Relaxed structures from a DFT study of these cases:
- a Si vacancy with added 2 H near the interface of SiO2 on 4H-SiC(11-20)
- a Si vacancy near the interface of SiO2 on 4H-SiC(11-20)

They can include metastable forms and reference structures, such as a clean host or a free molecule. Learned potentials proposed many of the starting structures, and made any amorphous part.

A periodic cell (C80H4O57Si105, charge -2, net moment 2 μB), relaxed in HSE06:
246
Lattice="10.6618 0 0 0 10.0772 0 0.455 0.5969 26.1351" pbc="T T T"
C 8.103 2.109 0.54
Si 2.8 0.144 0.636
C 2.828 2.069 0.591
C 6.415 9.514 0.624
Si 8.117 0.203 0.735
Si 4.572 5.182 0.741
C 4.549 7.07 0.668
C 10.05 7.216 0.749
Si 6.342 7.614 0.681
Si 1.024 2.629 0.779
Si 6.33 2.72 0.787
C 0.935 4.525 0.788
C 6.336 4.591 0.835
Si 9.921 5.346 0.804
C 1.077 9.508 0.758
Si 1.174 7.664 0.906
Si 5.448 0.14 2.176
Si 0.127 0.164 2.237
Si 3.696 2.659 2.198
Si 9.02 2.722 2.154
C 3.684 4.544 2.249
C 7.272 7.101 2.229
Si 9.047 7.765 2.249
C 3.673 9.609 2.201
C 9.015 9.652 2.238
C 0.119 2.048 2.265
C 5.46 2.029 2.264
C 9.027 4.614 2.273
Si 1.911 5.154 2.303
Si 7.25 5.218 2.327
Si 3.719 7.705 2.264
C 1.984 7.025 2.38
C 2.791 2.052 3.74
C 8.131 2.081 3.721
C 6.356 9.609 3.728
Si 2.8 0.16 3.761
Si 8.127 0.189 3.773
Si 1.01 2.673 3.806
Si 6.349 2.674 3.795
C 1.016 4.555 3.82
C 6.348 4.565 3.817
Si 4.578 5.192 3.796
Si 9.91 5.206 3.815
C 4.613 7.092 3.778
C 9.917 7.108 3.784
Si 1.036 7.712 3.837
Si 6.38 7.725 3.78
C 1.027 9.602 3.767
Si 0.131 0.162 5.32
Si 5.463 0.16 5.298
C 0.125 2.052 5.324
C 5.46 2.052 5.314
Si 3.682 2.676 5.303
Si 9.013 2.688 5.303
C 3.686 4.567 5.316
C 9.017 4.574 5.317
Si 7.243 5.199 5.349
C 1.923 7.092 5.348
C 7.254 7.097 5.31
Si 3.7 7.716 5.32
Si 9.025 7.727 5.328
C 3.688 9.606 5.291
C 9.012 9.618 5.299
Si 1.912 5.196 5.351
Si 2.795 0.162 6.846
C 2.79 2.055 6.828
C 8.123 2.06 6.83
C 4.586 7.093 6.839
C 9.916 7.099 6.845
C 1.019 9.61 6.847
C 6.35 9.608 6.828
Si 8.127 0.168 6.852
Si 1.012 2.682 6.875
Si 6.348 2.681 6.866
C 1.02 4.569 6.864
C 6.351 4.569 6.862
Si 4.578 5.197 6.865
Si 9.906 5.201 6.863
Si 1.026 7.72 6.879
Si 6.361 7.718 6.857
C 5.453 2.057 8.386
C 10.785 2.061 8.401
Si 3.678 2.682 8.382
Si 9.007 2.694 8.399
C 3.677 4.57 8.378
C 9.028 4.577 8.358
Si 1.903 5.199 8.415
Si 7.254 5.194 8.412
C 1.917 7.098 8.395
C 7.252 7.094 8.375
Si 3.692 7.718 8.384
Si 9.028 7.717 8.398
C 3.682 9.607 8.37
C 9.014 9.607 8.371
Si 5.459 10.241 8.386
Si 10.785 10.246 8.4
C 8.113 2.041 9.909
C 2.784 2.054 9.896
Si 6.352 2.691 9.94
C 1.024 4.573 9.936
C 6.338 4.575 9.921
Si 4.585 5.195 9.922
C 4.59 7.091 9.89
C 9.923 7.095 9.909
Si 1.021 7.723 9.938
Si 6.368 7.715 9.924
C 1.011 9.617 9.925
C 6.342 9.605 9.908
Si 2.786 10.24 9.921
Si 8.119 10.244 9.92
Si 1.006 2.692 9.963
Si 9.888 5.187 9.968
C 8.972 4.545 11.342
Si 3.671 2.684 11.433
C 3.699 4.565 11.446
C 1.933 7.104 11.449
C 7.276 7.096 11.434
Si 3.705 7.707 11.426
C 3.68 9.598 11.443
C 9.002 9.613 11.44
C 5.446 2.064 11.47
C 10.77 2.08 11.504
Si 9.002 2.752 11.464
Si 1.915 5.214 11.473
Si 7.305 5.184 11.471
Si 9.051 7.699 11.464
Si 5.446 10.252 11.452
Si 10.771 10.261 11.476
C 2.738 2.03 12.902
C 4.654 7.037 12.89
Si 6.397 7.733 12.949
C 8.092 2.051 12.99
Si 6.349 2.698 13.03
C 6.379 4.572 13.017
Si 4.612 5.155 12.998
C 9.96 7.279 13.016
Si 1.079 7.73 13.01
C 1.005 9.623 13.001
C 6.308 9.629 12.976
Si 2.767 10.236 12.979
Si 8.092 10.239 12.981
Si 1 2.733 13.061
C 1.293 4.566 13.072
Si 3.574 2.608 14.417
Si 8.98 2.8 14.434
Si 3.864 7.691 14.383
Si 7.34 5.288 14.499
C 2.09 7.22 14.528
C 7.259 7.168 14.498
Si 9.021 7.688 14.542
C 3.723 9.534 14.47
C 8.978 9.564 14.47
Si 10.682 10.232 14.496
C 10.726 2.046 14.576
C 5.362 2.051 14.553
C 3.74 4.506 14.588
C 8.983 4.598 14.566
Si 2.003 5.337 14.613
Si 5.453 10.232 14.561
H 8.491 9.982 15.359
H 2.891 2.097 15.622
O 4.743 7.293 15.736
O 5.515 2.714 15.842
O 0.969 5.093 15.827
O 3.057 9.505 15.775
O 6.191 9.474 15.826
O 6.389 5.094 15.858
Si 9.997 5.305 15.856
O 9.704 6.939 15.873
Si 6.29 7.823 15.942
Si 1.785 8.432 15.926
O 0.561 9.482 15.851
O 8.51 2.28 15.975
O 0.38 2.441 15.957
Si 5.005 4.295 15.958
Si 9.73 2.829 16.905
O 9.695 4.429 17.245
O 1.69 7.666 17.346
O 4.349 4.571 17.414
O 6.906 7.525 17.434
O 9.75 2.077 18.324
Si 1.722 7.811 18.933
Si 7.145 8.147 18.903
Si 4.547 4.265 18.962
O 8.589 8.891 18.994
O 5.843 9.084 19.181
O 4.073 2.775 19.299
O 3.299 8.021 19.266
O 6.098 4.37 19.384
O 0.621 8.929 19.363
O 3.656 10.417 19.661
O 1.379 6.492 19.826
Si 9.336 2.14 19.862
O 3.692 5.267 19.875
Si 4.392 9.027 19.875
Si 9.826 9.236 19.996
O 7.785 2.499 20.097
O 7.178 7.106 20.141
Si 3.317 1.758 20.258
O 1.739 2.06 20.263
O 9.677 0.69 20.453
Si 6.889 3.718 20.629
O 10.165 3.216 20.74
Si 2.442 5.719 20.775
Si 0.984 3.018 21.315
O 7.741 4.89 21.326
O 1.702 4.454 21.438
O 9.731 8.449 21.401
O 4.593 8.666 21.44
Si 7.173 6.373 21.573
O 3.745 1.801 21.814
O 5.862 3.23 21.759
O 3.025 6.619 21.998
O 5.66 6.375 22.167
Si 4.406 7.373 22.387
Si 5.027 2.224 22.676
O 8.11 7.025 22.717
O 1.017 2.326 22.792
Si 8.991 8.371 22.821
O 5.91 0.936 23.024
O 7.992 9.588 23.157
O 4.388 7.874 23.92
Si 7.201 0.668 23.954
O 8.091 2.025 23.963
O 4.549 2.927 24.037
O 10.127 8.285 23.978
O 10.047 3.77 24.079
Si 0.866 3.138 24.178
O 2.232 4.02 24.362
O 7.601 4.554 24.464
Si 8.653 3.301 24.783
Si 3.647 3.662 25.14
Si 3.957 8.337 25.394
Si 10.3 8.972 25.424
O 6.486 10.471 25.408
Si 7.771 5.784 25.535
O 7.446 7.402 25.485
O 3.869 9.974 25.496
O 9.146 10.104 25.547
O 0.774 2.446 25.641
O 4.322 5.088 25.553
O 0.962 9.947 25.55
H 6.019 2.89 25.749
O 9.38 5.644 25.699
O 2.468 7.738 25.718
H 1.915 5.521 26.054

A periodic cell (C80H4O57Si105, charge -3, net moment 1 μB), relaxed in HSE06:
246
Lattice="10.6618 0 0 0 10.0772 0 0.455 0.5969 26.1351" pbc="T T T"
C 8.104 2.109 0.539
Si 2.801 0.143 0.638
C 2.828 2.068 0.59
C 6.416 9.514 0.625
Si 8.118 0.203 0.738
Si 4.572 5.181 0.743
C 4.55 7.07 0.667
C 10.05 7.216 0.749
Si 6.343 7.614 0.683
Si 1.024 2.629 0.781
Si 6.33 2.72 0.789
C 0.935 4.525 0.787
C 6.337 4.59 0.834
Si 9.921 5.345 0.806
C 1.077 9.507 0.758
Si 1.174 7.664 0.908
Si 5.449 0.14 2.179
Si 0.128 0.163 2.24
Si 3.696 2.659 2.201
Si 9.02 2.721 2.158
C 3.684 4.543 2.247
C 7.272 7.1 2.228
C 3.673 9.608 2.2
C 9.016 9.651 2.238
C 0.119 2.048 2.263
C 5.46 2.028 2.263
C 9.028 4.613 2.272
Si 1.911 5.153 2.306
Si 7.251 5.217 2.33
Si 3.72 7.705 2.266
Si 9.048 7.764 2.252
C 1.985 7.024 2.379
C 2.791 2.051 3.738
C 8.131 2.08 3.719
C 6.357 9.608 3.726
Si 2.8 0.16 3.764
Si 8.127 0.188 3.777
Si 1.01 2.673 3.809
Si 6.349 2.674 3.799
C 1.017 4.554 3.819
C 6.348 4.564 3.816
Si 4.578 5.191 3.799
Si 9.911 5.206 3.819
C 4.614 7.091 3.776
C 9.917 7.108 3.783
Si 1.037 7.712 3.841
Si 6.381 7.724 3.784
C 1.028 9.602 3.765
Si 0.131 0.162 5.325
Si 5.463 0.16 5.302
C 0.124 2.051 5.322
C 5.46 2.052 5.312
Si 3.682 2.676 5.307
Si 9.013 2.688 5.308
C 3.686 4.566 5.312
C 9.017 4.574 5.314
C 1.924 7.091 5.347
C 7.255 7.096 5.308
Si 3.7 7.716 5.325
Si 9.026 7.726 5.333
C 3.688 9.605 5.289
C 9.012 9.617 5.297
Si 1.913 5.195 5.357
Si 7.243 5.198 5.353
C 2.789 2.055 6.825
C 8.123 2.059 6.828
C 4.587 7.093 6.837
C 9.917 7.098 6.842
C 1.019 9.609 6.845
C 6.351 9.607 6.826
Si 2.795 0.162 6.851
Si 8.127 0.168 6.858
Si 1.011 2.682 6.881
Si 6.348 2.681 6.871
C 1.02 4.569 6.862
C 6.351 4.569 6.859
Si 4.577 5.196 6.87
Si 9.908 5.199 6.868
Si 1.027 7.719 6.885
Si 6.362 7.717 6.862
C 5.451 2.056 8.382
C 10.784 2.06 8.398
Si 3.676 2.684 8.388
Si 9.008 2.696 8.406
C 3.673 4.57 8.371
C 9.03 4.577 8.356
Si 1.9 5.197 8.429
Si 7.258 5.192 8.418
C 1.917 7.097 8.393
C 7.254 7.093 8.373
Si 3.691 7.717 8.389
Si 9.03 7.715 8.405
C 3.682 9.607 8.367
C 9.015 9.604 8.368
Si 5.458 10.241 8.39
Si 10.786 10.247 8.407
C 8.111 2.038 9.905
C 2.782 2.054 9.893
Si 6.353 2.693 9.943
C 1.024 4.574 9.942
C 6.333 4.575 9.909
Si 4.585 5.191 9.922
C 4.592 7.09 9.885
C 9.923 7.093 9.909
Si 1.024 7.719 9.949
Si 6.366 7.713 9.926
C 1.011 9.617 9.924
C 6.343 9.603 9.905
Si 2.785 10.242 9.926
Si 8.119 10.245 9.922
Si 1.002 2.699 9.973
Si 9.89 5.183 9.987
C 8.944 4.539 11.332
Si 3.67 2.692 11.437
C 3.709 4.566 11.425
C 1.94 7.103 11.444
C 7.273 7.095 11.431
Si 3.702 7.705 11.426
C 3.683 9.598 11.439
C 9.003 9.614 11.436
C 5.446 2.064 11.465
C 10.769 2.09 11.505
Si 9.001 2.757 11.471
Si 1.906 5.198 11.527
Si 7.294 5.18 11.474
Si 9.049 7.699 11.466
Si 5.444 10.254 11.454
Si 10.774 10.273 11.483
C 2.734 2.03 12.896
C 4.651 7.033 12.888
Si 6.391 7.729 12.948
C 8.087 2.047 12.989
Si 6.346 2.699 13.031
C 6.367 4.571 13.019
Si 4.595 5.145 12.995
C 9.96 7.287 13.009
Si 1.078 7.714 13.004
C 1.009 9.619 12.996
C 6.306 9.626 12.975
Si 2.764 10.245 12.976
Si 8.09 10.238 12.979
Si 1.007 2.821 13.058
C 1.228 4.621 13.059
Si 3.567 2.617 14.406
Si 8.975 2.8 14.436
Si 3.854 7.686 14.378
Si 1.966 5.313 14.546
Si 7.326 5.279 14.511
C 2.086 7.217 14.522
C 7.256 7.166 14.496
Si 9.022 7.683 14.535
C 3.723 9.531 14.465
C 8.982 9.563 14.463
Si 10.688 10.244 14.483
C 5.359 2.052 14.554
C 10.73 2.059 14.562
C 3.737 4.507 14.594
C 8.943 4.582 14.588
Si 5.448 10.234 14.559
H 8.497 9.983 15.351
H 2.898 2.094 15.616
O 4.735 7.301 15.738
O 5.53 2.721 15.838
O 0.97 5.096 15.816
Si 9.999 5.294 15.835
O 0.558 9.488 15.845
O 3.052 9.504 15.771
O 6.189 9.475 15.826
Si 4.993 4.297 15.947
O 6.364 5.122 15.875
O 9.701 6.933 15.866
Si 6.283 7.822 15.93
Si 1.777 8.43 15.904
O 8.522 2.249 15.985
O 0.388 2.438 15.955
Si 9.74 2.828 16.894
O 9.707 4.424 17.247
O 1.686 7.68 17.341
O 4.339 4.556 17.417
O 6.896 7.534 17.436
O 9.765 2.078 18.325
Si 1.721 7.812 18.921
Si 7.138 8.156 18.895
Si 4.547 4.254 18.955
O 8.585 8.898 19
O 5.839 9.097 19.191
O 4.109 2.752 19.306
O 3.301 8.007 19.272
O 6.093 4.384 19.394
O 0.624 8.93 19.373
O 3.626 10.404 19.677
O 1.376 6.495 19.822
Si 9.339 2.143 19.853
O 3.677 5.234 19.886
Si 4.385 9.023 19.874
Si 9.826 9.242 19.993
O 7.786 2.505 20.094
O 7.172 7.118 20.142
Si 3.322 1.758 20.259
O 1.75 2.089 20.261
O 9.677 0.694 20.456
Si 6.892 3.723 20.626
O 10.159 3.215 20.748
Si 2.434 5.72 20.771
Si 0.98 3.029 21.317
O 7.744 4.897 21.325
O 9.731 8.455 21.402
O 4.593 8.666 21.443
O 1.679 4.472 21.456
Si 7.171 6.378 21.567
O 3.749 1.802 21.817
O 5.873 3.231 21.765
O 3.025 6.619 21.994
O 5.66 6.375 22.169
Si 4.404 7.373 22.384
Si 5.032 2.227 22.676
O 8.107 7.029 22.715
O 1.02 2.328 22.792
Si 8.99 8.373 22.819
O 5.911 0.938 23.027
O 7.992 9.59 23.159
O 4.385 7.872 23.92
Si 7.203 0.67 23.957
O 8.093 2.026 23.964
O 4.551 2.929 24.038
O 10.125 8.286 23.979
O 10.048 3.77 24.08
Si 0.869 3.139 24.177
O 2.235 4.02 24.362
O 7.604 4.555 24.464
Si 8.655 3.301 24.786
Si 3.649 3.661 25.142
Si 3.957 8.336 25.395
Si 10.299 8.972 25.426
O 6.487 10.472 25.409
Si 7.771 5.784 25.537
O 7.446 7.402 25.484
O 0.961 9.948 25.549
O 3.868 9.973 25.494
O 9.145 10.105 25.546
O 0.776 2.446 25.639
O 4.323 5.088 25.552
H 6.022 2.892 25.749
O 9.381 5.646 25.698
O 2.467 7.739 25.717
H 1.915 5.521 26.054

A periodic cell (C80H4O57Si105, charge -4), relaxed in HSE06:
246
Lattice="10.6618 0 0 0 10.0772 0 0.455 0.5969 26.1351" pbc="T T T"
C 8.104 2.11 0.539
Si 2.801 0.143 0.64
C 2.828 2.069 0.59
C 6.416 9.515 0.628
Si 8.118 0.204 0.741
Si 4.572 5.183 0.746
C 4.55 7.071 0.666
C 10.049 7.217 0.748
Si 6.343 7.615 0.686
Si 1.024 2.63 0.784
Si 6.33 2.722 0.792
C 0.935 4.527 0.787
C 6.338 4.592 0.835
Si 9.921 5.346 0.808
C 1.077 9.509 0.758
Si 1.174 7.665 0.91
Si 5.449 0.141 2.183
Si 0.128 0.164 2.244
Si 3.696 2.66 2.205
Si 9.02 2.723 2.162
C 3.684 4.544 2.247
C 7.272 7.101 2.228
C 3.673 9.61 2.199
C 9.016 9.652 2.237
C 0.119 2.049 2.263
C 5.46 2.029 2.262
C 9.028 4.615 2.271
Si 1.911 5.154 2.309
Si 7.251 5.218 2.334
Si 3.72 7.706 2.269
Si 9.049 7.765 2.256
C 1.984 7.025 2.378
C 2.79 2.052 3.737
C 8.13 2.081 3.717
C 6.357 9.609 3.726
Si 2.8 0.16 3.768
Si 8.127 0.189 3.781
Si 1.009 2.674 3.814
Si 6.348 2.675 3.803
C 1.016 4.555 3.819
C 6.348 4.565 3.815
Si 4.578 5.192 3.803
Si 9.91 5.207 3.823
C 4.614 7.092 3.774
C 9.918 7.109 3.782
Si 1.037 7.712 3.845
Si 6.381 7.725 3.788
C 1.028 9.602 3.764
Si 0.13 0.162 5.331
Si 5.463 0.16 5.308
C 0.123 2.052 5.32
C 5.459 2.052 5.31
Si 3.681 2.677 5.312
Si 9.012 2.69 5.313
C 3.686 4.567 5.311
C 9.016 4.575 5.312
C 1.924 7.092 5.346
C 7.256 7.096 5.307
Si 3.7 7.716 5.33
Si 9.026 7.726 5.339
C 3.688 9.606 5.288
C 9.012 9.618 5.295
Si 1.912 5.195 5.363
Si 7.243 5.199 5.359
C 2.787 2.054 6.823
C 8.121 2.059 6.824
C 4.587 7.093 6.835
C 9.916 7.098 6.842
C 1.018 9.609 6.843
C 6.351 9.607 6.825
Si 2.793 0.162 6.857
Si 8.127 0.168 6.864
Si 1.009 2.683 6.887
Si 6.348 2.682 6.876
C 1.019 4.568 6.861
C 6.35 4.569 6.858
Si 4.577 5.197 6.876
Si 9.907 5.201 6.875
Si 1.026 7.719 6.892
Si 6.363 7.717 6.869
C 5.449 2.055 8.379
C 10.782 2.058 8.396
Si 3.674 2.684 8.393
Si 9.007 2.699 8.412
C 3.671 4.569 8.37
C 9.03 4.578 8.354
Si 1.897 5.197 8.437
Si 7.26 5.193 8.425
C 1.917 7.096 8.391
C 7.254 7.093 8.372
Si 3.689 7.716 8.396
Si 9.031 7.713 8.42
C 3.681 9.606 8.365
C 9.014 9.602 8.365
Si 5.457 10.24 8.396
Si 10.783 10.244 8.415
C 8.105 2.035 9.893
C 2.781 2.051 9.891
Si 6.354 2.696 9.945
C 1.022 4.571 9.941
C 6.332 4.576 9.906
Si 4.586 5.192 9.926
C 4.591 7.089 9.884
C 9.921 7.092 9.915
Si 6.37 7.711 9.937
C 1.01 9.612 9.923
C 6.341 9.601 9.902
Si 2.781 10.239 9.932
Si 8.118 10.245 9.925
Si 1 2.698 9.98
Si 9.89 5.187 10.004
Si 1.017 7.713 9.96
C 8.935 4.514 11.318
Si 3.671 2.692 11.44
C 3.708 4.566 11.42
C 1.932 7.1 11.447
C 7.279 7.094 11.43
Si 3.689 7.7 11.43
C 3.683 9.593 11.435
C 8.994 9.623 11.422
C 5.447 2.061 11.461
C 10.769 2.081 11.501
Si 9 2.745 11.471
Si 1.897 5.195 11.539
Si 7.302 5.183 11.48
Si 9.08 7.693 11.526
Si 5.443 10.249 11.455
Si 10.768 10.265 11.492
C 2.745 2.02 12.892
C 4.649 7.03 12.883
Si 6.394 7.721 12.944
C 8.084 2.039 12.987
Si 6.349 2.696 13.03
C 6.366 4.567 13.017
Si 4.596 5.145 12.992
C 9.951 7.247 13.001
Si 1.003 7.717 12.999
C 1.022 9.63 12.997
C 6.304 9.622 12.972
Si 2.765 10.241 12.977
Si 8.095 10.23 12.979
Si 1.014 2.806 13.057
C 1.243 4.583 13.057
Si 3.568 2.618 14.399
Si 8.974 2.782 14.438
Si 3.844 7.678 14.371
Si 1.953 5.311 14.531
Si 7.337 5.279 14.503
C 2.076 7.213 14.508
C 7.263 7.163 14.484
Si 9.05 7.689 14.473
C 3.725 9.524 14.463
C 8.968 9.574 14.48
Si 10.681 10.235 14.478
C 5.36 2.048 14.553
C 10.733 2.049 14.562
C 3.739 4.509 14.591
C 8.934 4.55 14.599
Si 5.448 10.227 14.556
H 8.491 10.027 15.355
H 2.901 2.096 15.611
O 4.736 7.295 15.731
O 5.535 2.723 15.837
O 0.967 5.096 15.811
Si 9.995 5.305 15.814
O 0.557 9.484 15.847
O 3.048 9.495 15.768
O 6.185 9.469 15.828
Si 5 4.3 15.931
O 6.368 5.127 15.874
O 9.69 6.935 15.851
Si 6.289 7.814 15.908
Si 1.769 8.419 15.883
O 8.527 2.228 15.999
O 0.394 2.439 15.956
Si 9.745 2.842 16.881
O 9.711 4.435 17.245
O 1.689 7.68 17.337
O 4.346 4.554 17.413
O 6.886 7.532 17.434
O 9.781 2.098 18.327
Si 4.552 4.252 18.945
Si 1.721 7.811 18.909
Si 7.135 8.16 18.881
O 8.582 8.903 19.003
O 5.839 9.105 19.195
O 4.13 2.746 19.308
O 3.301 8.001 19.279
O 6.094 4.393 19.402
O 0.627 8.929 19.376
O 3.614 10.4 19.686
Si 9.346 2.152 19.845
O 1.377 6.497 19.821
O 3.673 5.219 19.886
Si 4.384 9.023 19.871
Si 9.827 9.248 19.985
O 7.792 2.51 20.099
O 7.169 7.128 20.14
Si 3.327 1.762 20.256
O 1.758 2.105 20.261
O 9.682 0.701 20.451
Si 6.897 3.729 20.625
O 10.159 3.217 20.759
Si 2.435 5.722 20.766
Si 0.982 3.037 21.319
O 7.747 4.904 21.326
O 9.733 8.467 21.401
O 4.594 8.67 21.443
O 1.675 4.483 21.465
Si 7.173 6.386 21.561
O 3.755 1.808 21.816
O 5.885 3.235 21.773
O 3.029 6.619 21.991
O 5.664 6.381 22.172
Si 4.406 7.376 22.382
Si 5.035 2.232 22.675
O 8.11 7.036 22.712
O 1.026 2.331 22.793
Si 8.992 8.38 22.815
O 5.911 0.94 23.031
O 7.992 9.594 23.16
O 4.382 7.875 23.919
Si 7.203 0.673 23.959
O 8.093 2.029 23.965
O 4.55 2.933 24.037
O 10.124 8.291 23.978
O 10.049 3.77 24.081
Si 0.871 3.141 24.178
O 2.237 4.024 24.363
O 7.607 4.558 24.464
Si 8.656 3.303 24.789
Si 3.65 3.662 25.145
Si 3.957 8.337 25.396
Si 10.298 8.974 25.428
O 6.487 10.474 25.41
Si 7.772 5.786 25.54
O 7.446 7.404 25.484
O 0.959 9.951 25.548
O 3.867 9.975 25.494
O 9.143 10.107 25.546
O 0.778 2.449 25.638
O 4.325 5.09 25.552
H 6.024 2.899 25.747
O 9.382 5.648 25.698
O 2.465 7.741 25.715
H 1.916 5.523 26.054

A periodic cell (C80H4O57Si105, charge +1, net moment 1 μB), relaxed in HSE06:
246
Lattice="10.6618 0 0 0 10.0772 0 0.455 0.5969 26.1351" pbc="T T T"
C 8.1 2.1 0.539
Si 2.796 0.136 0.627
C 2.822 2.059 0.589
C 6.412 9.504 0.615
Si 8.114 0.195 0.724
Si 4.567 5.172 0.733
C 4.546 7.059 0.663
C 10.047 7.204 0.746
Si 6.338 7.605 0.668
Si 1.019 2.617 0.77
Si 6.326 2.71 0.779
C 0.93 4.513 0.791
C 6.33 4.579 0.836
Si 9.919 5.335 0.802
C 1.076 9.496 0.756
Si 1.172 7.652 0.897
Si 9.017 2.711 2.143
Si 5.445 0.129 2.161
Si 0.123 0.152 2.226
Si 3.693 2.648 2.187
C 7.267 7.09 2.227
Si 9.043 7.753 2.237
C 3.671 9.597 2.199
C 9.011 9.64 2.236
C 0.115 2.036 2.263
C 5.457 2.017 2.264
C 3.68 4.532 2.251
C 9.024 4.602 2.285
Si 1.908 5.142 2.297
Si 7.247 5.207 2.319
Si 3.715 7.694 2.251
C 1.98 7.012 2.38
Si 2.797 0.146 3.746
C 2.789 2.038 3.741
C 8.13 2.069 3.726
C 6.353 9.597 3.725
Si 8.123 0.176 3.759
Si 1.009 2.659 3.792
Si 6.348 2.662 3.782
C 1.012 4.54 3.829
C 6.345 4.552 3.822
Si 4.574 5.179 3.785
Si 9.908 5.194 3.817
C 4.609 7.078 3.778
C 9.913 7.095 3.787
Si 1.032 7.699 3.826
Si 6.376 7.713 3.763
C 1.025 9.588 3.767
Si 0.13 0.145 5.303
Si 5.46 0.147 5.277
C 0.124 2.036 5.324
C 5.459 2.039 5.316
Si 3.682 2.661 5.287
Si 9.014 2.673 5.29
C 3.683 4.551 5.323
C 9.016 4.56 5.348
Si 1.91 5.18 5.343
Si 7.24 5.188 5.337
C 7.25 7.084 5.31
Si 3.696 7.701 5.304
Si 9.02 7.714 5.312
C 3.686 9.59 5.291
C 9.01 9.605 5.301
C 1.919 7.075 5.354
Si 8.124 0.155 6.832
C 2.792 2.037 6.83
C 8.123 2.049 6.839
Si 6.347 2.667 6.846
C 4.581 7.077 6.842
Si 6.354 7.707 6.833
C 1.019 9.589 6.848
C 6.349 9.596 6.826
Si 2.795 10.22 6.826
Si 1.016 2.66 6.853
C 1.017 4.55 6.883
C 6.351 4.555 6.869
Si 4.575 5.183 6.851
Si 9.907 5.19 6.876
C 9.91 7.086 6.852
Si 1.024 7.702 6.867
C 5.458 2.042 8.387
C 10.785 2.031 8.393
Si 3.68 2.657 8.363
Si 9.015 2.673 8.377
C 3.682 4.546 8.393
C 9.02 4.561 8.428
Si 1.911 5.179 8.409
Si 7.242 5.19 8.391
C 1.915 7.072 8.406
C 7.244 7.084 8.374
Si 3.688 7.699 8.366
Si 9.017 7.712 8.371
C 3.683 9.587 8.37
C 9.009 9.602 8.377
Si 5.457 10.226 8.36
Si 10.789 10.216 8.378
C 2.786 2.027 9.897
C 8.13 2.074 9.928
Si 1.008 2.65 9.919
Si 6.346 2.67 9.92
C 6.351 4.556 9.926
Si 4.574 5.179 9.915
C 4.577 7.071 9.896
C 9.918 7.089 9.902
Si 1.026 7.681 9.934
Si 6.35 7.715 9.891
C 1.016 9.581 9.93
C 6.344 9.604 9.903
Si 2.789 10.21 9.9
Si 8.125 10.239 9.907
C 1.014 4.532 9.955
Si 9.914 5.207 9.962
Si 3.688 2.64 11.412
Si 7.235 5.21 11.442
C 7.257 7.097 11.415
Si 3.687 7.665 11.421
Si 9.027 7.703 11.416
C 3.668 9.562 11.445
C 9.009 9.594 11.441
Si 5.439 10.225 11.431
C 5.451 2.037 11.463
C 10.773 2.061 11.489
Si 9.013 2.725 11.461
C 3.703 4.52 11.469
Si 1.91 5.064 11.514
C 1.91 6.996 11.493
Si 10.78 10.222 11.454
C 9.051 4.668 11.576
C 2.753 2.007 12.899
C 9.481 5.381 12.883
C 9.857 6.899 12.94
C 4.655 7.025 12.89
Si 6.39 7.74 12.926
C 8.082 2.041 12.95
Si 6.332 2.675 13.006
Si 1.071 2.764 12.952
C 6.37 4.561 12.992
Si 4.613 5.153 12.978
Si 1.024 7.622 13
C 0.984 9.536 12.989
C 6.311 9.624 12.966
Si 2.753 10.189 12.965
Si 8.09 10.225 12.953
C 9.089 4.707 14.203
Si 9.012 2.805 14.308
Si 3.573 2.563 14.431
Si 7.288 5.318 14.43
Si 3.905 7.72 14.376
C 9.014 9.552 14.419
C 5.368 2.037 14.545
C 10.749 2.1 14.513
C 7.258 7.17 14.483
Si 9.017 7.689 14.45
C 3.725 9.543 14.471
Si 5.464 10.223 14.547
Si 10.715 10.236 14.455
C 3.79 4.482 14.601
C 2.119 7.228 14.561
Si 2.284 5.466 14.885
H 8.515 9.882 15.338
H 2.88 2.089 15.642
O 0.967 4.93 15.55
Si 10.037 5.342 15.684
O 9.795 6.948 15.738
O 4.773 7.277 15.719
O 8.46 2.483 15.829
O 6.503 4.981 15.825
O 0.592 9.528 15.828
O 3.095 9.502 15.79
O 6.212 9.477 15.805
O 0.335 2.416 15.914
O 5.521 2.651 15.851
Si 5.086 4.232 16.002
Si 6.313 7.836 15.963
Si 1.803 8.473 15.974
Si 9.686 2.873 16.838
O 9.638 4.503 17.008
O 1.67 7.627 17.328
O 4.405 4.588 17.401
O 6.958 7.495 17.405
O 9.64 2.197 18.259
Si 1.723 7.81 18.945
Si 7.168 8.114 18.909
Si 4.558 4.288 18.987
O 8.601 8.873 18.959
O 5.852 9.028 19.131
O 3.289 8.082 19.206
O 3.963 2.845 19.286
O 0.61 8.92 19.313
O 6.117 4.318 19.362
O 3.768 10.466 19.604
Si 9.324 2.172 19.847
O 3.746 5.371 19.829
O 1.4 6.481 19.811
Si 4.411 9.038 19.855
Si 9.827 9.237 19.974
O 7.778 2.479 20.128
O 7.21 7.06 20.117
O 9.709 0.71 20.342
Si 3.309 1.753 20.253
O 1.716 1.969 20.256
O 10.198 3.241 20.672
Si 6.879 3.7 20.654
Si 2.477 5.716 20.765
Si 1.001 2.987 21.289
O 7.737 4.87 21.333
O 1.786 4.395 21.354
O 9.734 8.489 21.388
O 4.585 8.661 21.41
Si 7.187 6.361 21.577
O 5.817 3.231 21.747
O 3.729 1.79 21.804
O 3.031 6.614 21.992
O 5.67 6.387 22.149
Si 4.412 7.377 22.381
Si 5.008 2.208 22.679
O 8.138 7.022 22.695
O 0.999 2.333 22.773
Si 8.999 8.379 22.816
O 5.906 0.929 23.008
O 7.988 9.583 23.148
Si 7.194 0.662 23.946
O 4.392 7.88 23.909
O 8.082 2.019 23.957
O 4.537 2.909 24.04
O 10.137 8.284 23.966
O 10.037 3.767 24.071
Si 0.855 3.134 24.17
O 2.223 4.013 24.354
O 7.591 4.547 24.46
Si 8.647 3.295 24.773
Si 3.636 3.655 25.134
Si 3.954 8.331 25.386
Si 10.301 8.964 25.415
O 6.481 10.461 25.401
Si 7.765 5.773 25.532
O 7.444 7.391 25.479
O 3.868 9.966 25.493
O 9.146 10.093 25.542
O 0.765 2.438 25.634
O 4.314 5.078 25.552
O 0.964 9.937 25.551
H 6.01 2.872 25.748
O 9.371 5.623 25.71
O 2.469 7.724 25.716
H 1.91 5.512 26.057
